Relaxed structures from a DFT study of GeCl4 adsorbed on bare Ge(100), with buckled dimers (p(2×2))

They can include metastable forms and reference structures, such as a clean host or a free molecule. Learned potentials proposed many of the starting structures, and made any amorphous part.

A slab (Cl4Ge57H16), relaxed in r2SCAN+rVV10 with the first 32 atoms held:
77
Lattice="11.3135 0 0 0 11.3135 0 0 0 31" pbc="T T F"
H 3.683 0.842 5.007
H 9.322 0.855 5
H 4.815 1.974 5.007
H 10.459 1.992 5
H 0.855 3.665 5
H 6.498 3.683 5.007
H 1.992 4.802 5
H 7.63 4.815 5.007
H 3.665 6.511 5
H 9.34 6.498 5.007
H 4.802 7.649 5
H 10.472 7.63 5.007
H 0.842 9.34 5.007
H 6.511 9.322 5
H 1.974 10.472 5.007
H 7.649 10.459 5
Ge 2.828 0 5.938
Ge 8.485 0 5.938
Ge 0 2.828 5.938
Ge 5.657 2.828 5.938
Ge 2.828 5.657 5.938
Ge 8.485 5.657 5.938
Ge 0 8.485 5.938
Ge 5.657 8.485 5.938
Ge 1.414 1.414 7.353
Ge 7.071 1.414 7.353
Ge 4.243 4.243 7.353
Ge 9.899 4.243 7.353
Ge 1.414 7.071 7.353
Ge 7.071 7.071 7.353
Ge 4.243 9.899 7.353
Ge 9.899 9.899 7.353
Ge 11.284 0.025 8.749
Ge 2.817 2.843 8.765
Ge 8.495 2.832 8.762
Ge 0.034 5.621 8.759
Ge 5.625 5.697 8.764
Ge 2.848 8.456 8.751
Ge 8.461 8.505 8.767
Ge 5.683 11.286 8.765
Ge 4.248 1.403 10.102
Ge 7.05 4.266 10.111
Ge 9.913 7.06 10.081
Ge 1.415 9.908 10.062
Ge 9.891 1.428 10.225
Ge 1.443 4.248 10.263
Ge 4.229 7.077 10.261
Ge 7.055 9.875 10.268
Ge 0.06 8.435 11.44
Ge 5.669 2.808 11.491
Ge 8.527 5.657 11.5
Ge 2.866 11.247 11.458
Ge 8.454 0.046 11.668
Ge 0.016 2.81 11.678
Ge 2.847 5.652 11.747
Ge 5.593 8.511 11.745
Ge 9.985 9.891 12.912
Ge 1.492 1.322 12.986
Ge 9.865 4.255 13.04
Ge 6.928 6.865 13.042
Ge 6.91 1.383 13.06
Ge 4.421 4.261 13.089
Ge 1.496 7.261 13.073
Ge 4.118 9.961 13.12
Ge 8.999 7.861 13.75
Ge 3.635 2.086 13.856
Ge 7.84 3.403 14.119
Ge 10.838 6.224 14.136
Ge 0.714 10.587 14.122
Ge 5.245 0.342 14.634
Ge 6.085 5.204 14.748
Ge 2.506 8.855 14.742
Cl 0.766 3.071 15.76
Cl 10.97 11.176 16.24
Cl 8.579 2.639 16.292
Cl 10.839 6.257 16.34
Ge 10.753 2.072 17.212

A slab (Cl4Ge57H16), relaxed in r2SCAN+rVV10 with the first 32 atoms held:
77
Lattice="11.3135 0 0 0 11.3135 0 0 0 31" pbc="T T F"
H 3.683 0.842 5.007
H 9.322 0.855 5
H 4.815 1.974 5.007
H 10.459 1.992 5
H 0.855 3.665 5
H 6.498 3.683 5.007
H 1.992 4.802 5
H 7.63 4.815 5.007
H 3.665 6.511 5
H 9.34 6.498 5.007
H 4.802 7.649 5
H 10.472 7.63 5.007
H 0.842 9.34 5.007
H 6.511 9.322 5
H 1.974 10.472 5.007
H 7.649 10.459 5
Ge 2.828 0 5.938
Ge 8.485 0 5.938
Ge 0 2.828 5.938
Ge 5.657 2.828 5.938
Ge 2.828 5.657 5.938
Ge 8.485 5.657 5.938
Ge 0 8.485 5.938
Ge 5.657 8.485 5.938
Ge 1.414 1.414 7.353
Ge 7.071 1.414 7.353
Ge 4.243 4.243 7.353
Ge 9.899 4.243 7.353
Ge 1.414 7.071 7.353
Ge 7.071 7.071 7.353
Ge 4.243 9.899 7.353
Ge 9.899 9.899 7.353
Ge 11.281 0.016 8.751
Ge 8.518 2.805 8.763
Ge 2.792 2.867 8.76
Ge 0.018 5.639 8.765
Ge 5.658 5.663 8.763
Ge 2.864 8.446 8.754
Ge 8.457 8.52 8.761
Ge 5.663 11.299 8.761
Ge 4.234 1.44 10.085
Ge 7.078 4.213 10.119
Ge 9.879 7.068 10.095
Ge 1.415 9.889 10.06
Ge 4.259 7.051 10.238
Ge 7.074 9.919 10.25
Ge 9.905 1.407 10.251
Ge 1.402 4.255 10.267
Ge 2.789 0.01 11.431
Ge 5.662 2.801 11.492
Ge 8.464 5.689 11.507
Ge 0.016 8.469 11.463
Ge 8.442 0.061 11.717
Ge 11.306 2.819 11.719
Ge 2.892 5.61 11.708
Ge 5.646 8.502 11.673
Ge 4.124 9.967 12.925
Ge 4.268 4.057 13.043
Ge 7.048 7 13.047
Ge 1.498 7.178 13.019
Ge 9.97 9.893 12.987
Ge 1.628 1.525 13.068
Ge 7.052 1.574 13.11
Ge 9.694 4.143 13.066
Ge 10.761 6.168 13.859
Ge 0.767 10.717 13.899
Ge 5.002 0.619 14.117
Ge 6.218 4.992 14.222
Ge 9.012 7.962 14.16
Ge 2.482 8.944 14.491
Ge 3.28 2.448 14.72
Ge 8.041 3.232 14.75
Ge 4.726 8.495 15.989
Cl 5.397 5.622 16.215
Cl 5.415 11.01 16.205
Cl 8.682 8.343 16.282
Cl 4.024 8.425 18.049

A slab (Cl4Ge57H16), relaxed in r2SCAN+rVV10 with the first 32 atoms held:
77
Lattice="11.3135 0 0 0 11.3135 0 0 0 31" pbc="T T F"
H 3.683 0.842 5.007
H 9.322 0.855 5
H 4.815 1.974 5.007
H 10.459 1.992 5
H 0.855 3.665 5
H 6.498 3.683 5.007
H 1.992 4.802 5
H 7.63 4.815 5.007
H 3.665 6.511 5
H 9.34 6.498 5.007
H 4.802 7.649 5
H 10.472 7.63 5.007
H 0.842 9.34 5.007
H 6.511 9.322 5
H 1.974 10.472 5.007
H 7.649 10.459 5
Ge 2.828 0 5.938
Ge 8.485 0 5.938
Ge 0 2.828 5.938
Ge 5.657 2.828 5.938
Ge 2.828 5.657 5.938
Ge 8.485 5.657 5.938
Ge 0 8.485 5.938
Ge 5.657 8.485 5.938
Ge 1.414 1.414 7.353
Ge 7.071 1.414 7.353
Ge 4.243 4.243 7.353
Ge 9.899 4.243 7.353
Ge 1.414 7.071 7.353
Ge 7.071 7.071 7.353
Ge 4.243 9.899 7.353
Ge 9.899 9.899 7.353
Ge 11.306 0.009 8.76
Ge 8.531 2.781 8.758
Ge 2.782 2.875 8.762
Ge 0.01 5.65 8.759
Ge 5.651 5.663 8.761
Ge 2.874 8.437 8.759
Ge 8.438 8.532 8.761
Ge 5.663 11.307 8.761
Ge 4.226 1.445 10.082
Ge 7.102 4.221 10.079
Ge 9.887 7.103 10.076
Ge 1.446 9.884 10.077
Ge 9.92 1.39 10.264
Ge 1.387 4.265 10.266
Ge 4.26 7.042 10.262
Ge 7.043 9.922 10.264
Ge 2.838 0.003 11.468
Ge 5.658 2.84 11.471
Ge 8.501 5.662 11.456
Ge 0.004 8.502 11.465
Ge 8.477 0.003 11.721
Ge 11.306 2.829 11.723
Ge 2.82 5.656 11.727
Ge 5.65 8.478 11.715
Ge 7.219 7.079 13.024
Ge 1.553 1.432 13.051
Ge 7.097 1.57 13.062
Ge 4.192 4.075 13.06
Ge 9.736 4.206 13.069
Ge 1.431 7.228 13.055
Ge 9.843 9.739 13.062
Ge 4.087 9.853 13.063
Ge 4.962 0.678 13.826
Ge 10.604 6.35 13.84
Ge 0.669 10.611 13.836
Ge 6.324 4.956 13.856
Ge 3.269 2.352 14.664
Ge 8.035 3.265 14.696
Ge 8.897 8.027 14.663
Ge 2.366 8.93 14.667
Cl 5.228 6.701 16.198
Cl 1.972 5.466 16.304
Ge 3.723 5.83 17.441
Cl 4.476 4.014 18.21
Cl 3.281 7.176 19.006

A slab (Cl4Ge57H16), relaxed in r2SCAN+rVV10 with the first 32 atoms held:
77
Lattice="11.3135 0 0 0 11.3135 0 0 0 31" pbc="T T F"
H 3.683 0.842 5.007
H 9.322 0.855 5
H 4.815 1.974 5.007
H 10.459 1.992 5
H 0.855 3.665 5
H 6.498 3.683 5.007
H 1.992 4.802 5
H 7.63 4.815 5.007
H 3.665 6.511 5
H 9.34 6.498 5.007
H 4.802 7.649 5
H 10.472 7.63 5.007
H 0.842 9.34 5.007
H 6.511 9.322 5
H 1.974 10.472 5.007
H 7.649 10.459 5
Ge 2.828 0 5.938
Ge 8.485 0 5.938
Ge 0 2.828 5.938
Ge 5.657 2.828 5.938
Ge 2.828 5.657 5.938
Ge 8.485 5.657 5.938
Ge 0 8.485 5.938
Ge 5.657 8.485 5.938
Ge 1.414 1.414 7.353
Ge 7.071 1.414 7.353
Ge 4.243 4.243 7.353
Ge 9.899 4.243 7.353
Ge 1.414 7.071 7.353
Ge 7.071 7.071 7.353
Ge 4.243 9.899 7.353
Ge 9.899 9.899 7.353
Ge 11.307 0.006 8.76
Ge 8.532 2.782 8.76
Ge 2.783 2.876 8.758
Ge 0.006 5.65 8.761
Ge 5.647 5.664 8.759
Ge 2.875 8.439 8.762
Ge 8.439 8.533 8.758
Ge 5.664 11.304 8.76
Ge 4.212 1.431 10.076
Ge 7.085 4.212 10.076
Ge 9.869 7.093 10.079
Ge 1.432 9.87 10.082
Ge 9.926 1.391 10.263
Ge 1.396 4.27 10.262
Ge 4.269 7.048 10.265
Ge 7.049 9.923 10.263
Ge 2.821 -0.001 11.468
Ge 5.654 2.813 11.464
Ge 8.471 5.652 11.456
Ge -0.001 8.476 11.47
Ge 0.005 2.834 11.715
Ge 2.836 5.656 11.726
Ge 5.663 8.483 11.723
Ge 8.492 11.31 11.72
Ge 9.749 4.232 13.025
Ge 1.567 1.458 13.061
Ge 7.124 1.572 13.06
Ge 4.223 4.083 13.053
Ge 7.232 7.104 13.068
Ge 1.462 7.236 13.058
Ge 9.87 9.742 13.062
Ge 4.101 9.879 13.051
Ge 4.985 0.699 13.836
Ge 6.362 4.96 13.841
Ge 0.692 10.633 13.826
Ge 10.643 6.354 13.855
Ge 3.288 2.381 14.665
Ge 8.07 3.283 14.662
Ge 8.932 8.046 14.694
Ge 2.384 8.959 14.663
Cl 0.422 4.606 16.215
Cl 3.681 5.834 16.311
Ge 1.938 5.458 17.456
Cl 1.197 7.268 18.254
Cl 2.389 4.094 19.003

A slab (Cl4Ge57H16), relaxed in r2SCAN+rVV10 with the first 32 atoms held:
77
Lattice="11.3135 0 0 0 11.3135 0 0 0 31" pbc="T T F"
H 3.683 0.842 5.007
H 9.322 0.855 5
H 4.815 1.974 5.007
H 10.459 1.992 5
H 0.855 3.665 5
H 6.498 3.683 5.007
H 1.992 4.802 5
H 7.63 4.815 5.007
H 3.665 6.511 5
H 9.34 6.498 5.007
H 4.802 7.649 5
H 10.472 7.63 5.007
H 0.842 9.34 5.007
H 6.511 9.322 5
H 1.974 10.472 5.007
H 7.649 10.459 5
Ge 2.828 0 5.938
Ge 8.485 0 5.938
Ge 0 2.828 5.938
Ge 5.657 2.828 5.938
Ge 2.828 5.657 5.938
Ge 8.485 5.657 5.938
Ge 0 8.485 5.938
Ge 5.657 8.485 5.938
Ge 1.414 1.414 7.353
Ge 7.071 1.414 7.353
Ge 4.243 4.243 7.353
Ge 9.899 4.243 7.353
Ge 1.414 7.071 7.353
Ge 7.071 7.071 7.353
Ge 4.243 9.899 7.353
Ge 9.899 9.899 7.353
Ge 11.307 0.006 8.76
Ge 8.531 2.783 8.759
Ge 2.783 2.877 8.757
Ge 0.007 5.652 8.76
Ge 5.65 5.664 8.762
Ge 2.876 8.437 8.761
Ge 8.436 8.53 8.758
Ge 5.662 11.306 8.76
Ge 4.219 1.443 10.078
Ge 7.097 4.219 10.082
Ge 9.873 7.097 10.078
Ge 1.441 9.875 10.081
Ge 9.921 1.39 10.259
Ge 1.398 4.273 10.259
Ge 4.266 7.046 10.268
Ge 7.039 9.914 10.259
Ge 2.828 0.007 11.466
Ge 5.653 2.834 11.469
Ge 8.483 5.663 11.468
Ge 11.309 8.488 11.466
Ge 0.004 2.838 11.703
Ge 2.831 5.659 11.732
Ge 5.653 8.48 11.733
Ge 8.474 11.308 11.703
Ge 1.562 1.464 13.046
Ge 7.099 1.553 13.043
Ge 9.755 4.207 13.043
Ge 9.844 9.747 13.047
Ge 4.215 4.087 13.071
Ge 7.223 7.093 13.07
Ge 1.438 7.227 13.061
Ge 4.08 9.869 13.062
Ge 4.962 0.689 13.84
Ge 10.619 6.344 13.839
Ge 0.658 10.65 13.797
Ge 6.36 4.949 13.873
Ge 8.072 3.236 14.648
Ge 2.33 8.977 14.645
Ge 3.269 2.38 14.672
Ge 8.93 8.037 14.673
Cl 3.003 5.917 16.491
Cl 5.423 8.46 16.474
Cl 6.302 5.199 17.042
Ge 4.78 6.655 17.373
Cl 4.489 6.947 19.444

A slab (Cl4Ge57H16), relaxed in r2SCAN+rVV10 with the first 32 atoms held:
77
Lattice="11.3135 0 0 0 11.3135 0 0 0 31" pbc="T T F"
H 3.683 0.842 5.007
H 9.322 0.855 5
H 4.815 1.974 5.007
H 10.459 1.992 5
H 0.855 3.665 5
H 6.498 3.683 5.007
H 1.992 4.802 5
H 7.63 4.815 5.007
H 3.665 6.511 5
H 9.34 6.498 5.007
H 4.802 7.649 5
H 10.472 7.63 5.007
H 0.842 9.34 5.007
H 6.511 9.322 5
H 1.974 10.472 5.007
H 7.649 10.459 5
Ge 2.828 0 5.938
Ge 8.485 0 5.938
Ge 0 2.828 5.938
Ge 5.657 2.828 5.938
Ge 2.828 5.657 5.938
Ge 8.485 5.657 5.938
Ge 0 8.485 5.938
Ge 5.657 8.485 5.938
Ge 1.414 1.414 7.353
Ge 7.071 1.414 7.353
Ge 4.243 4.243 7.353
Ge 9.899 4.243 7.353
Ge 1.414 7.071 7.353
Ge 7.071 7.071 7.353
Ge 4.243 9.899 7.353
Ge 9.899 9.899 7.353
Ge 11.305 0.008 8.762
Ge 8.531 2.783 8.758
Ge 2.782 2.874 8.759
Ge 0.009 5.649 8.759
Ge 5.649 5.665 8.761
Ge 2.874 8.44 8.759
Ge 8.439 8.531 8.76
Ge 5.664 11.304 8.759
Ge 4.218 1.435 10.076
Ge 7.095 4.218 10.078
Ge 9.88 7.095 10.076
Ge 1.438 9.875 10.082
Ge 9.92 1.394 10.263
Ge 1.391 4.265 10.263
Ge 4.263 7.05 10.263
Ge 7.048 9.923 10.263
Ge 2.827 0.002 11.469
Ge 5.649 2.829 11.459
Ge 8.485 5.664 11.458
Ge 11.312 8.487 11.468
Ge 8.481 0.005 11.721
Ge 11.309 2.833 11.722
Ge 2.825 5.66 11.72
Ge 5.654 8.489 11.72
Ge 4.213 4.086 13.04
Ge 7.229 7.101 13.038
Ge 1.565 1.451 13.06
Ge 7.095 1.575 13.056
Ge 9.739 4.218 13.056
Ge 1.44 7.223 13.063
Ge 9.864 9.75 13.059
Ge 4.091 9.873 13.063
Ge 4.959 0.704 13.843
Ge 10.61 6.356 13.843
Ge 0.691 10.623 13.843
Ge 6.334 4.981 13.867
Ge 3.269 2.4 14.668
Ge 8.049 3.264 14.679
Ge 8.914 8.047 14.667
Ge 2.384 8.93 14.668
Cl 5.176 6.166 16.381
Cl 5.781 3.096 17.842
Cl 8.259 5.548 17.812
Ge 6.191 5.161 17.975
Cl 5.459 5.927 19.802
